Relaxed structures from a DFT study of S on O's site in HfO2 (P21/c)

They can include metastable forms and reference structures, such as a clean host or a free molecule. Learned potentials proposed many of the starting structures, and made any amorphous part.

A periodic cell (Hf48O95S, charge +2), relaxed in HSE06:
144
Lattice="-4.2463 10.3485 -5.2284 4.2463 10.3485 5.2284 11.134 -5.1742 -5.2284" pbc="T T T"
Hf 7.618 7.783 -8.943
O 6.172 6.482 -7.913
O 6.601 3.848 -7.708
O 6.673 9.114 -7.722
O 8.632 6.818 -7.158
O 8.514 1.715 -7.051
O 3.377 6.891 -7.031
Hf 5.062 2.767 -6.757
Hf -0.016 7.995 -6.743
Hf 5.08 7.96 -6.727
Hf 7.305 0.215 -6.335
Hf 7.253 5.28 -6.276
Hf 2.205 5.379 -6.319
Hf 2.249 10.574 -6.343
Hf 7.335 10.581 -6.298
O 9.041 9.409 -6.055
O 9.027 -0.864 -6.04
O 9.024 4.247 -6.007
O 3.923 4.281 -6.012
O 3.944 9.495 -6.033
O -1.203 9.583 -5.901
O 10.902 6.537 -5.363
O 5.744 1.336 -5.339
O 10.885 1.357 -5.345
O 0.639 6.494 -5.338
O 5.743 6.485 -5.321
O 0.644 11.644 -5.324
O 5.771 11.686 -5.34
O 10.901 11.702 -5.343
O 6.241 3.849 -5.102
O 1.208 8.961 -5.143
O 6.247 9.008 -5.118
O 8.111 6.101 -4.515
O 8.098 11.229 -4.454
O 8.052 0.912 -4.45
O 2.952 6.009 -4.419
O 2.951 11.208 -4.425
Hf 9.725 -0.144 -4.155
Hf 9.8 4.967 -4.154
Hf 4.658 4.946 -4.115
Hf -0.184 10.058 -4.105
Hf 4.679 10.127 -4.133
Hf 9.796 10.124 -4.144
Hf 9.803 15.304 -4.108
Hf 6.885 2.393 -3.682
Hf 12.016 2.385 -3.711
Hf 1.816 7.493 -3.693
Hf 6.903 7.54 -3.704
Hf 12.027 7.547 -3.697
Hf 1.827 12.737 -3.708
Hf 6.886 12.718 -3.712
Hf 12.049 12.698 -3.704
O -1.507 8.489 -3.506
O -1.64 13.741 -3.474
O 8.622 -1.693 -3.406
O 3.485 3.435 -3.387
O 8.598 3.507 -3.392
O 3.514 8.61 -3.425
O 8.607 8.654 -3.401
O 3.514 13.822 -3.411
O 8.588 13.823 -3.425
S -2.38 10.821 -3.14
O 5.328 1.267 -2.716
O 10.447 1.268 -2.728
O 0.227 6.407 -2.717
O 5.335 6.424 -2.72
O 10.468 6.425 -2.732
O 0.282 11.61 -2.726
O 5.315 11.604 -2.73
O 10.448 11.572 -2.736
O 5.311 16.807 -2.72
O 5.802 -1.243 -2.506
O 0.679 3.905 -2.494
O 5.796 3.915 -2.491
O 10.946 3.919 -2.504
O 0.745 9.075 -2.497
O 5.814 9.089 -2.498
O 10.932 9.074 -2.512
O 0.685 14.29 -2.513
O 5.819 14.276 -2.506
O 7.66 1.717 -1.825
O 12.769 1.707 -1.82
O 2.539 6.878 -1.809
O 7.665 6.851 -1.842
O 12.793 6.876 -1.822
O 7.628 12.024 -1.843
O 2.534 12.088 -1.798
O 2.506 17.286 -1.782
O 2.481 1.707 -1.719
Hf -0.908 2.823 -1.548
Hf 4.222 2.786 -1.509
Hf 9.37 2.825 -1.527
Hf -0.898 7.955 -1.539
Hf 4.254 7.967 -1.529
Hf 9.357 7.971 -1.529
Hf -0.774 13.214 -1.527
Hf 4.252 13.15 -1.521
Hf 1.282 0.147 -1.187
Hf 1.336 5.402 -1.096
Hf 6.466 5.381 -1.086
Hf 11.604 5.389 -1.084
Hf 6.452 10.548 -1.078
Hf 1.365 10.575 -1.073
Hf 1.362 15.762 -1.082
O 3.047 4.307 -0.807
O 8.173 4.291 -0.776
O 13.355 4.32 -0.785
O 8.16 9.443 -0.769
O 3.066 9.476 -0.813
O 3.069 14.668 -0.814
O -0.068 1.378 -0.095
O 4.89 6.486 -0.112
O 10.038 6.506 -0.111
O 4.89 11.671 -0.11
O 5.36 3.825 0.112
O 0.177 3.926 0.088
O 10.505 3.853 0.105
O 0.236 9.042 0.101
O 5.365 8.999 0.117
O 10.49 9.025 0.111
O 0.254 14.211 0.099
O 5.372 14.177 0.12
O 0.302 19.417 0.146
O 2.06 6.036 0.805
O 7.219 6.069 0.801
O 12.369 6.079 0.794
O 2.074 11.219 0.8
O 7.197 11.228 0.815
O 2.057 16.35 0.812
Hf 3.787 4.969 1.062
Hf 8.936 4.974 1.087
Hf 3.783 10.127 1.064
Hf 8.916 10.14 1.092
Hf 3.802 15.306 1.082
Hf 6.028 7.538 1.522
Hf 11.149 7.559 1.525
Hf 6.013 12.72 1.539
O 2.609 8.628 1.81
O 2.619 13.799 1.809
O 7.703 8.687 1.879
O 4.456 6.436 2.494
O 4.44 11.585 2.49
O 4.913 9.086 2.714
Hf 3.332 7.956 3.695

A periodic cell (Hf48O95S), relaxed in HSE06:
144
Lattice="-4.2463 10.3485 -5.2284 4.2463 10.3485 5.2284 11.134 -5.1742 -5.2284" pbc="T T T"
Hf 7.624 7.771 -8.836
O 6.116 6.493 -7.928
O 6.676 3.92 -7.744
O 6.61 9.179 -7.688
O 8.506 1.747 -7.022
O 3.359 6.914 -7.016
Hf 5.121 2.819 -6.77
O 8.352 7.152 -6.813
Hf -0.007 7.961 -6.764
Hf 5.079 7.972 -6.715
Hf 7.365 5.43 -6.363
Hf 7.314 0.224 -6.331
Hf 2.212 5.378 -6.314
Hf 2.235 10.571 -6.336
Hf 7.335 10.603 -6.281
O 9.096 4.353 -6.105
O 9.097 9.577 -6.051
O 9.039 -0.846 -6.042
O 3.931 4.297 -6.024
O -1.134 9.5 -6.026
O 3.943 9.51 -6.026
O 10.884 -3.796 -5.363
O 5.748 1.341 -5.347
O 10.887 1.349 -5.339
O 0.638 6.475 -5.334
O 5.751 6.503 -5.325
O 10.884 6.508 -5.343
O 0.646 11.641 -5.325
O 5.762 11.702 -5.329
O 10.906 11.659 -5.343
O 1.227 8.94 -5.152
O 6.257 3.853 -5.132
O 6.242 9.026 -5.096
O 8.04 0.889 -4.434
O 2.968 6.01 -4.422
O 8.053 5.994 -4.407
O 2.942 11.208 -4.413
O 8.077 11.231 -4.403
Hf 9.795 4.967 -4.155
Hf 9.838 15.334 -4.152
Hf 9.736 -0.152 -4.142
Hf 4.694 4.947 -4.142
Hf -0.217 10.023 -4.114
Hf 4.676 10.137 -4.125
Hf 9.807 10.149 -4.145
S -2.434 10.85 -3.883
Hf 6.882 2.399 -3.707
Hf 12.02 2.39 -3.704
Hf 1.817 7.485 -3.689
Hf 6.908 7.538 -3.713
Hf 12.018 7.545 -3.704
Hf 1.783 12.724 -3.684
Hf 6.905 12.743 -3.69
Hf 12.069 12.715 -3.718
O -1.435 8.397 -3.505
O 8.61 -1.699 -3.413
O 3.494 3.444 -3.393
O 8.627 3.448 -3.441
O 3.519 8.607 -3.42
O 8.63 8.621 -3.442
O -1.674 13.807 -3.407
O 3.5 13.807 -3.416
O 8.618 13.836 -3.423
O 5.325 1.263 -2.725
O 10.44 1.293 -2.731
O 0.243 6.381 -2.703
O 5.335 6.423 -2.721
O 10.446 6.432 -2.735
O 0.245 11.575 -2.708
O 5.331 11.608 -2.72
O 10.469 11.613 -2.738
O 5.325 16.776 -2.733
O 5.806 -1.245 -2.517
O 0.68 3.891 -2.48
O 5.807 3.915 -2.5
O 10.93 3.935 -2.508
O 0.765 9.061 -2.492
O 5.816 9.096 -2.491
O 10.93 9.099 -2.51
O 0.66 14.259 -2.509
O 5.808 14.27 -2.498
O 7.643 1.728 -1.818
O 12.734 1.753 -1.797
O 2.546 6.865 -1.801
O 7.638 6.896 -1.809
O 12.749 6.905 -1.813
O 2.532 12.069 -1.798
O 7.643 12.073 -1.809
O 2.509 17.237 -1.798
O 2.501 1.7 -1.748
Hf -0.914 2.81 -1.527
Hf 4.228 2.786 -1.514
Hf 9.364 2.815 -1.536
Hf -0.887 7.958 -1.541
Hf 4.253 7.973 -1.522
Hf 9.359 7.975 -1.537
Hf 4.244 13.145 -1.52
Hf -0.935 13.16 -1.504
Hf 1.327 0.162 -1.117
Hf 1.334 5.386 -1.075
Hf 6.461 5.39 -1.089
Hf 11.592 5.392 -1.082
Hf 1.346 10.57 -1.07
Hf 6.468 10.567 -1.084
Hf 1.329 15.718 -1.088
O 3.043 4.285 -0.784
O 8.179 4.309 -0.809
O 13.315 4.326 -0.811
O 3.067 9.477 -0.806
O 8.185 9.482 -0.806
O 3.061 14.647 -0.807
O 4.887 6.492 -0.106
O 10.014 6.513 -0.115
O 4.893 11.674 -0.107
O 5.36 3.822 0.112
O 0.19 3.912 0.128
O 10.493 3.855 0.111
O 0.244 9.024 0.105
O 5.374 9.006 0.117
O 10.494 9.022 0.103
O 0.227 14.174 0.104
O 5.371 14.174 0.126
O 0.199 19.292 0.059
O 2.067 6.046 0.816
O 7.199 6.038 0.803
O 12.335 6.054 0.807
O 2.072 11.216 0.807
O 7.195 11.21 0.824
O 2.042 16.322 0.822
Hf 3.789 4.953 1.09
Hf 8.922 4.962 1.083
Hf 3.798 10.129 1.082
Hf 8.922 10.134 1.087
Hf 3.795 15.293 1.09
Hf 6.022 7.536 1.529
Hf 11.15 7.552 1.521
Hf 6.016 12.714 1.548
O 2.617 8.631 1.807
O 7.742 8.62 1.81
O 2.618 13.785 1.801
O 4.443 6.424 2.501
O 4.447 11.586 2.499
O 4.935 9.078 2.719
Hf 3.343 7.96 3.7

A periodic cell (Hf48O95S, charge -1, net moment 1 μB), relaxed in HSE06:
144
Lattice="-4.2463 10.3485 -5.2284 4.2463 10.3485 5.2284 11.134 -5.1742 -5.2284" pbc="T T T"
Hf 7.629 7.753 -8.843
O 6.119 6.491 -7.929
O 6.663 3.921 -7.731
O 6.618 9.178 -7.693
O 8.485 1.739 -6.992
O 3.364 6.921 -7.024
Hf 5.118 2.817 -6.762
O 8.355 7.147 -6.816
Hf 0.019 7.953 -6.77
Hf 5.081 7.982 -6.718
Hf 7.36 5.431 -6.359
Hf 7.309 0.215 -6.326
Hf 2.214 5.389 -6.309
Hf 2.224 10.574 -6.339
Hf 7.339 10.599 -6.282
O 9.085 4.356 -6.087
O 3.987 9.549 -6.055
O 9.099 9.569 -6.051
O 9.041 -0.85 -6.042
O 3.928 4.298 -6.025
O -1.126 9.464 -6.025
O 10.888 -3.803 -5.36
O 0.62 6.454 -5.352
O 5.747 1.339 -5.344
O 10.886 1.345 -5.332
O 5.746 6.509 -5.326
O 10.878 6.505 -5.336
O 1.372 8.959 -5.25
O 0.661 11.669 -5.333
O 5.778 11.712 -5.33
O 10.9 11.653 -5.348
O 6.247 3.856 -5.125
O 6.256 9.026 -5.095
O 8.035 0.875 -4.423
O 2.947 6.016 -4.427
O 8.048 5.998 -4.402
O 2.959 11.222 -4.423
O 8.081 11.228 -4.401
Hf -0.192 9.934 -4.15
Hf 9.743 -0.153 -4.142
Hf 4.67 4.958 -4.141
Hf 9.793 4.97 -4.15
Hf 4.673 10.136 -4.133
Hf 9.81 10.144 -4.15
Hf 9.845 15.33 -4.147
S -2.383 10.865 -3.893
Hf 6.884 2.4 -3.705
Hf 12.02 2.391 -3.703
Hf 1.757 7.53 -3.705
Hf 6.902 7.539 -3.712
Hf 12.022 7.543 -3.704
Hf 1.773 12.709 -3.687
Hf 6.906 12.741 -3.689
Hf 12.062 12.709 -3.696
O 8.622 -1.71 -3.427
O 3.491 3.443 -3.394
O 8.63 3.45 -3.445
O -1.508 8.394 -3.45
O 3.513 8.629 -3.419
O 8.631 8.618 -3.442
O -1.677 13.82 -3.403
O 3.497 13.812 -3.414
O 8.62 13.831 -3.422
O 5.323 1.264 -2.732
O 10.444 1.293 -2.73
O 0.212 6.379 -2.697
O 5.332 6.424 -2.722
O 10.449 6.433 -2.731
O 0.264 11.574 -2.697
O 5.335 11.605 -2.722
O 10.453 11.603 -2.729
O 5.334 16.774 -2.74
O 5.813 -1.242 -2.562
O 0.684 3.891 -2.481
O 5.804 3.918 -2.495
O 10.932 3.936 -2.5
O 5.819 9.092 -2.491
O 10.933 9.094 -2.517
O 0.66 14.263 -2.509
O 5.809 14.269 -2.496
O 0.783 9.049 -2.448
O 2.512 1.689 -1.754
O 7.651 1.746 -1.828
O 12.74 1.751 -1.798
O 2.541 6.861 -1.81
O 7.639 6.895 -1.809
O 12.753 6.903 -1.809
O 2.55 12.056 -1.804
O 7.639 12.073 -1.805
O 2.518 17.227 -1.806
Hf -0.907 2.808 -1.525
Hf 4.237 2.786 -1.506
Hf 9.363 2.814 -1.535
Hf -0.903 7.962 -1.533
Hf 4.233 7.975 -1.535
Hf 9.36 7.972 -1.541
Hf -0.926 13.148 -1.514
Hf 4.244 13.146 -1.522
Hf 1.343 0.16 -1.104
Hf 1.336 5.396 -1.084
Hf 6.456 5.392 -1.087
Hf 11.596 5.39 -1.078
Hf 1.337 10.572 -1.078
Hf 6.463 10.563 -1.085
Hf 1.332 15.72 -1.089
O 3.041 4.282 -0.782
O 8.182 4.315 -0.81
O 13.317 4.321 -0.807
O 3.066 9.476 -0.797
O 8.185 9.481 -0.812
O 3.054 14.637 -0.804
O 4.886 6.498 -0.109
O 10.018 6.513 -0.117
O 4.893 11.672 -0.107
O 5.362 3.837 0.118
O 0.192 3.905 0.125
O 10.495 3.859 0.117
O 0.234 9.027 0.122
O 5.374 9.009 0.118
O 10.494 9.016 0.088
O 0.23 14.166 0.1
O 5.369 14.169 0.127
O 0.203 19.29 0.069
O 7.202 6.043 0.799
O 12.34 6.048 0.807
O 2.069 6.054 0.811
O 2.074 11.219 0.809
O 7.195 11.209 0.82
O 2.034 16.312 0.825
Hf 3.788 4.955 1.09
Hf 8.92 4.958 1.084
Hf 3.798 10.129 1.083
Hf 8.924 10.132 1.081
Hf 3.794 15.297 1.091
Hf 6.024 7.538 1.529
Hf 11.155 7.553 1.515
Hf 6.017 12.712 1.548
O 2.617 8.635 1.814
O 7.74 8.623 1.807
O 2.621 13.782 1.805
O 4.443 6.428 2.499
O 4.45 11.585 2.503
O 4.938 9.078 2.725
Hf 3.348 7.96 3.704

A periodic cell (Hf48O95S, charge +2), relaxed in DD-r2SCAN (22% exact exchange):
144
Lattice="-4.2408 10.328 -5.2028 4.2408 10.328 5.2028 11.0645 -5.164 -5.2028" pbc="T T T"
Hf 7.555 7.769 -8.905
O 6.114 6.468 -7.868
O 6.55 3.841 -7.672
O 6.623 9.098 -7.686
O 8.57 6.797 -7.127
O 8.44 1.728 -6.999
O 3.325 6.899 -6.975
Hf 5.02 2.758 -6.722
Hf 5.036 7.942 -6.691
Hf -0.036 7.974 -6.707
Hf 7.249 0.211 -6.302
Hf 2.174 5.365 -6.286
Hf 2.218 10.549 -6.313
Hf 7.277 10.556 -6.266
Hf 7.198 5.268 -6.245
O 8.978 -0.844 -6.025
O 3.9 4.292 -5.998
O 8.972 4.251 -5.987
O 8.985 9.398 -6.037
O 3.924 9.5 -6.022
O -1.206 9.574 -5.883
O 10.979 -3.791 -5.292
O 5.694 1.335 -5.306
O 10.81 1.355 -5.311
O 0.614 6.483 -5.305
O 5.694 6.473 -5.289
O 10.826 6.523 -5.332
O 0.622 11.624 -5.294
O 5.72 11.664 -5.306
O 10.825 11.679 -5.31
O 6.199 3.838 -5.078
O 1.194 8.941 -5.123
O 6.207 8.988 -5.095
O 8.05 6.078 -4.481
O 7.985 0.889 -4.406
O 2.908 5.974 -4.376
O 2.906 11.16 -4.381
O 8.032 11.188 -4.415
Hf 9.668 -0.141 -4.132
Hf 4.623 4.938 -4.092
Hf 9.742 4.959 -4.132
Hf -0.19 10.039 -4.086
Hf 4.645 10.11 -4.11
Hf 9.738 10.106 -4.122
Hf 9.744 15.278 -4.086
Hf 6.839 2.391 -3.663
Hf 11.946 2.382 -3.692
Hf 1.795 7.481 -3.674
Hf 6.856 7.529 -3.683
Hf 11.955 7.534 -3.679
Hf 1.806 12.714 -3.689
Hf 6.84 12.695 -3.692
Hf 11.979 12.676 -3.683
O -1.496 8.456 -3.5
O -1.634 13.701 -3.471
O 8.584 -1.711 -3.406
O 3.471 3.407 -3.385
O 8.556 3.484 -3.388
O 3.503 8.57 -3.427
O 8.566 8.621 -3.396
O 3.503 13.771 -3.412
O 8.55 13.776 -3.424
S -2.38 10.805 -3.141
O 5.288 1.261 -2.697
O 10.381 1.263 -2.708
O 0.212 6.392 -2.697
O 5.294 6.408 -2.7
O 10.401 6.41 -2.713
O 10.382 11.548 -2.716
O 0.27 11.583 -2.708
O 5.274 11.578 -2.709
O 5.27 16.771 -2.7
O 5.772 -1.239 -2.497
O 0.674 3.899 -2.486
O 5.765 3.909 -2.48
O 10.891 3.913 -2.496
O 0.742 9.058 -2.488
O 5.784 9.073 -2.488
O 10.877 9.059 -2.503
O 5.789 14.25 -2.497
O 0.68 14.261 -2.504
O 7.601 1.735 -1.794
O 12.689 1.721 -1.792
O 2.505 6.887 -1.78
O 7.608 6.854 -1.814
O 12.709 6.882 -1.795
O 7.57 12.02 -1.815
O 2.5 12.087 -1.767
O 2.472 17.271 -1.753
O 2.45 1.722 -1.691
Hf -0.908 2.813 -1.539
Hf 4.198 2.777 -1.499
Hf 9.321 2.816 -1.516
Hf -0.895 7.936 -1.53
Hf 4.23 7.947 -1.519
Hf 9.308 7.951 -1.519
Hf 4.228 13.121 -1.511
Hf -0.773 13.181 -1.521
Hf 1.271 0.146 -1.18
Hf 1.325 5.389 -1.09
Hf 6.429 5.366 -1.078
Hf 11.542 5.375 -1.078
Hf 6.415 10.524 -1.071
Hf 1.354 10.55 -1.067
Hf 1.35 15.726 -1.076
O 3.044 4.319 -0.82
O 8.144 4.302 -0.786
O 13.301 4.331 -0.797
O 8.13 9.442 -0.779
O 3.065 9.479 -0.826
O 3.067 14.66 -0.827
O 4.859 6.476 -0.104
O 9.982 6.494 -0.104
O 4.859 11.65 -0.102
O 5.339 3.816 0.11
O 10.46 3.843 0.102
O 0.181 3.915 0.082
O 0.241 9.02 0.097
O 5.345 8.979 0.115
O 10.445 9.004 0.108
O 5.351 14.147 0.116
O 0.258 14.18 0.094
O 0.308 19.376 0.144
O 2.037 6.004 0.82
O 7.17 6.036 0.819
O 12.295 6.047 0.81
O 2.051 11.175 0.816
O 7.149 11.185 0.831
O 2.034 16.297 0.828
Hf 3.772 4.962 1.059
Hf 8.897 4.966 1.085
Hf 3.769 10.11 1.062
Hf 8.877 10.123 1.089
Hf 3.787 15.279 1.079
Hf 5.999 7.526 1.517
Hf 11.097 7.547 1.519
Hf 5.985 12.698 1.532
O 2.615 8.589 1.785
O 2.625 13.751 1.783
O 7.683 8.65 1.857
O 4.434 6.419 2.489
O 4.419 11.561 2.485
O 4.902 9.07 2.698
Hf 3.328 7.937 3.68

A periodic cell (Hf48O95S), relaxed in DD-r2SCAN (22% exact exchange):
144
Lattice="-4.2408 10.328 -5.2028 4.2408 10.328 5.2028 11.0645 -5.164 -5.2028" pbc="T T T"
Hf 7.561 7.753 -8.796
O 6.058 6.474 -7.885
O 6.621 3.908 -7.708
O 6.559 9.161 -7.656
O 8.431 1.763 -6.97
O 3.307 6.918 -6.963
O 8.278 7.152 -6.759
Hf 5.076 2.807 -6.735
Hf -0.026 7.941 -6.728
Hf 5.035 7.952 -6.681
Hf 7.258 0.219 -6.301
Hf 2.18 5.363 -6.283
Hf 7.309 5.413 -6.332
Hf 2.205 10.546 -6.307
Hf 7.279 10.575 -6.251
O 9.045 4.356 -6.086
O 8.992 -0.825 -6.03
O 3.907 4.306 -6.012
O -1.137 9.497 -6.009
O 3.92 9.511 -6.015
O 9.049 9.575 -6.041
O 10.811 -3.787 -5.328
O 5.698 1.34 -5.316
O 10.812 1.346 -5.306
O 0.613 6.464 -5.302
O 5.701 6.491 -5.295
O 10.809 6.494 -5.311
O 0.622 11.62 -5.295
O 10.831 11.638 -5.311
O 5.711 11.678 -5.297
O 6.218 3.843 -5.112
O 1.21 8.92 -5.131
O 6.201 9.005 -5.076
O 7.972 0.863 -4.393
O 2.925 5.977 -4.382
O 7.988 5.961 -4.369
O 2.898 11.162 -4.371
O 8.009 11.185 -4.363
Hf 9.678 -0.15 -4.12
Hf 4.661 4.94 -4.121
Hf 9.736 4.957 -4.133
Hf -0.226 10.008 -4.094
Hf 4.642 10.119 -4.104
Hf 9.748 10.13 -4.125
Hf 9.774 15.303 -4.129
S -2.439 10.818 -3.844
Hf 6.837 2.396 -3.69
Hf 11.949 2.386 -3.685
Hf 1.795 7.472 -3.672
Hf 6.862 7.524 -3.697
Hf 11.947 7.532 -3.685
Hf 1.762 12.702 -3.665
Hf 6.857 12.717 -3.673
Hf 11.998 12.692 -3.699
O -1.427 8.365 -3.503
O 8.572 -1.718 -3.414
O 3.479 3.417 -3.393
O 8.588 3.42 -3.44
O 3.505 8.568 -3.422
O 8.592 8.582 -3.443
O -1.665 13.757 -3.405
O 3.487 13.758 -3.416
O 8.576 13.786 -3.425
O 5.285 1.257 -2.707
O 10.375 1.286 -2.711
O 0.227 6.366 -2.684
O 5.294 6.406 -2.703
O 10.381 6.415 -2.715
O 0.23 11.552 -2.689
O 5.288 11.581 -2.701
O 10.403 11.586 -2.719
O 5.284 16.74 -2.713
O 5.775 -1.242 -2.508
O 0.676 3.885 -2.473
O 5.776 3.908 -2.492
O 10.875 3.928 -2.5
O 0.759 9.046 -2.485
O 5.787 9.078 -2.484
O 10.874 9.081 -2.503
O 0.654 14.232 -2.5
O 5.778 14.242 -2.49
O 7.585 1.744 -1.79
O 12.651 1.77 -1.768
O 2.513 6.871 -1.774
O 7.581 6.9 -1.784
O 12.667 6.912 -1.784
O 2.499 12.066 -1.769
O 7.585 12.065 -1.784
O 2.476 17.221 -1.769
O 2.471 1.713 -1.724
Hf -0.912 2.8 -1.519
Hf 4.204 2.776 -1.506
Hf 9.315 2.805 -1.526
Hf -0.885 7.938 -1.533
Hf 4.229 7.952 -1.515
Hf 9.31 7.954 -1.528
Hf -0.936 13.126 -1.496
Hf 4.22 13.116 -1.51
Hf 1.315 0.159 -1.109
Hf 1.322 5.371 -1.069
Hf 6.423 5.375 -1.083
Hf 11.53 5.377 -1.078
Hf 1.335 10.545 -1.064
Hf 6.431 10.541 -1.078
Hf 1.316 15.682 -1.082
O 3.039 4.294 -0.795
O 8.15 4.319 -0.822
O 13.262 4.338 -0.827
O 3.064 9.478 -0.819
O 8.156 9.481 -0.819
O 3.057 14.639 -0.82
O 4.856 6.48 -0.1
O 9.957 6.501 -0.109
O 4.862 11.652 -0.1
O 5.34 3.813 0.108
O 10.448 3.844 0.106
O 0.194 3.9 0.122
O 0.249 9.002 0.1
O 5.354 8.985 0.112
O 10.449 9.001 0.098
O 0.231 14.142 0.099
O 5.351 14.144 0.121
O 0.203 19.252 0.055
O 2.044 6.012 0.832
O 7.151 6.005 0.818
O 12.262 6.02 0.821
O 2.049 11.172 0.823
O 7.148 11.167 0.836
O 2.019 16.269 0.838
Hf 3.773 4.945 1.087
Hf 8.883 4.955 1.079
Hf 3.783 10.111 1.078
Hf 8.882 10.116 1.082
Hf 3.779 15.266 1.087
Hf 5.995 7.523 1.522
Hf 11.098 7.539 1.515
Hf 5.989 12.69 1.54
O 2.623 8.591 1.781
O 7.722 8.584 1.786
O 2.625 13.735 1.774
O 4.422 6.408 2.495
O 4.425 11.56 2.495
O 4.924 9.063 2.702
Hf 3.338 7.94 3.683

A periodic cell (Hf48O95S, charge -1, net moment 1 μB), relaxed in DD-r2SCAN (22% exact exchange):
144
Lattice="-4.2408 10.328 -5.2028 4.2408 10.328 5.2028 11.0645 -5.164 -5.2028" pbc="T T T"
Hf 7.567 7.734 -8.802
O 6.061 6.47 -7.885
O 6.608 3.907 -7.695
O 6.567 9.158 -7.659
O 3.312 6.924 -6.971
O 8.407 1.752 -6.936
O 8.281 7.144 -6.761
Hf 5.073 2.803 -6.726
Hf 0 7.932 -6.736
Hf 5.037 7.959 -6.684
Hf 7.253 0.208 -6.295
Hf 2.182 5.372 -6.276
Hf 7.305 5.412 -6.328
Hf 2.197 10.549 -6.312
Hf 7.283 10.569 -6.251
O 9.034 4.359 -6.066
O 8.994 -0.831 -6.029
O 3.903 4.307 -6.012
O -1.13 9.454 -6.006
O 3.965 9.547 -6.045
O 9.05 9.565 -6.039
O 10.815 -3.797 -5.325
O 5.698 1.336 -5.313
O 10.81 1.34 -5.298
O 0.593 6.444 -5.319
O 5.696 6.494 -5.295
O 10.804 6.49 -5.302
O 0.642 11.644 -5.305
O 10.825 11.629 -5.315
O 5.727 11.686 -5.297
O 1.36 8.935 -5.234
O 6.207 3.845 -5.104
O 6.214 9.002 -5.075
O 7.966 0.846 -4.378
O 2.904 5.983 -4.387
O 7.982 5.963 -4.363
O 2.918 11.177 -4.384
O 8.013 11.18 -4.36
Hf 9.685 -0.154 -4.119
Hf 4.635 4.95 -4.119
Hf 9.734 4.959 -4.125
Hf -0.198 9.91 -4.129
Hf 4.638 10.116 -4.112
Hf 9.75 10.122 -4.129
Hf 9.783 15.297 -4.124
S -2.388 10.83 -3.853
Hf 6.839 2.397 -3.687
Hf 11.949 2.385 -3.683
Hf 1.732 7.519 -3.687
Hf 6.857 7.524 -3.695
Hf 11.95 7.529 -3.684
Hf 1.752 12.683 -3.668
Hf 6.858 12.714 -3.67
Hf 11.988 12.683 -3.675
O 8.585 -1.732 -3.428
O 3.475 3.416 -3.392
O 8.592 3.418 -3.443
O -1.509 8.361 -3.438
O 3.497 8.591 -3.418
O 8.592 8.576 -3.442
O -1.669 13.769 -3.399
O 3.483 13.762 -3.412
O 8.578 13.779 -3.423
O 5.284 1.258 -2.715
O 10.379 1.284 -2.709
O 0.195 6.363 -2.677
O 5.291 6.407 -2.703
O 10.384 6.414 -2.71
O 0.251 11.549 -2.675
O 5.293 11.576 -2.702
O 10.386 11.573 -2.71
O 5.294 16.736 -2.721
O 5.782 -1.24 -2.554
O 0.68 3.883 -2.472
O 5.773 3.909 -2.487
O 10.876 3.927 -2.49
O 5.789 9.073 -2.483
O 10.878 9.074 -2.508
O 0.655 14.234 -2.5
O 5.779 14.24 -2.488
O 0.777 9.031 -2.431
O 7.594 1.762 -1.799
O 12.657 1.765 -1.767
O 2.509 6.862 -1.783
O 7.581 6.898 -1.783
O 12.671 6.908 -1.779
O 2.519 12.049 -1.774
O 7.581 12.064 -1.778
O 2.488 17.207 -1.779
O 2.484 1.697 -1.73
Hf -0.906 2.797 -1.515
Hf 4.213 2.773 -1.497
Hf 9.314 2.802 -1.524
Hf -0.904 7.941 -1.52
Hf 9.31 7.949 -1.531
Hf 4.209 7.953 -1.526
Hf -0.926 13.112 -1.506
Hf 4.22 13.114 -1.512
Hf 1.332 0.154 -1.094
Hf 1.325 5.379 -1.077
Hf 6.419 5.375 -1.081
Hf 11.534 5.373 -1.072
Hf 1.327 10.545 -1.069
Hf 6.425 10.535 -1.079
Hf 1.32 15.682 -1.082
O 3.036 4.287 -0.792
O 8.153 4.324 -0.823
O 13.264 4.331 -0.822
O 3.063 9.474 -0.807
O 8.156 9.479 -0.825
O 3.049 14.626 -0.814
O 4.855 6.483 -0.102
O 9.962 6.498 -0.11
O 4.863 11.648 -0.098
O 5.342 3.825 0.114
O 10.449 3.846 0.113
O 0.197 3.891 0.12
O 0.238 9.003 0.121
O 5.354 8.986 0.115
O 10.448 8.992 0.083
O 0.234 14.131 0.096
O 5.349 14.138 0.122
O 0.206 19.247 0.067
O 2.047 6.018 0.827
O 7.155 6.009 0.814
O 12.267 6.012 0.822
O 2.052 11.172 0.827
O 7.148 11.165 0.833
O 2.01 16.257 0.842
Hf 3.773 4.944 1.088
Hf 8.881 4.948 1.081
Hf 3.784 10.108 1.082
Hf 8.885 10.112 1.076
Hf 3.778 15.267 1.089
Hf 5.996 7.523 1.523
Hf 11.103 7.538 1.507
Hf 5.99 12.687 1.541
O 2.623 8.593 1.789
O 7.72 8.584 1.782
O 2.627 13.73 1.78
O 4.423 6.41 2.494
O 4.429 11.558 2.5
O 4.928 9.06 2.71
Hf 3.343 7.938 3.688
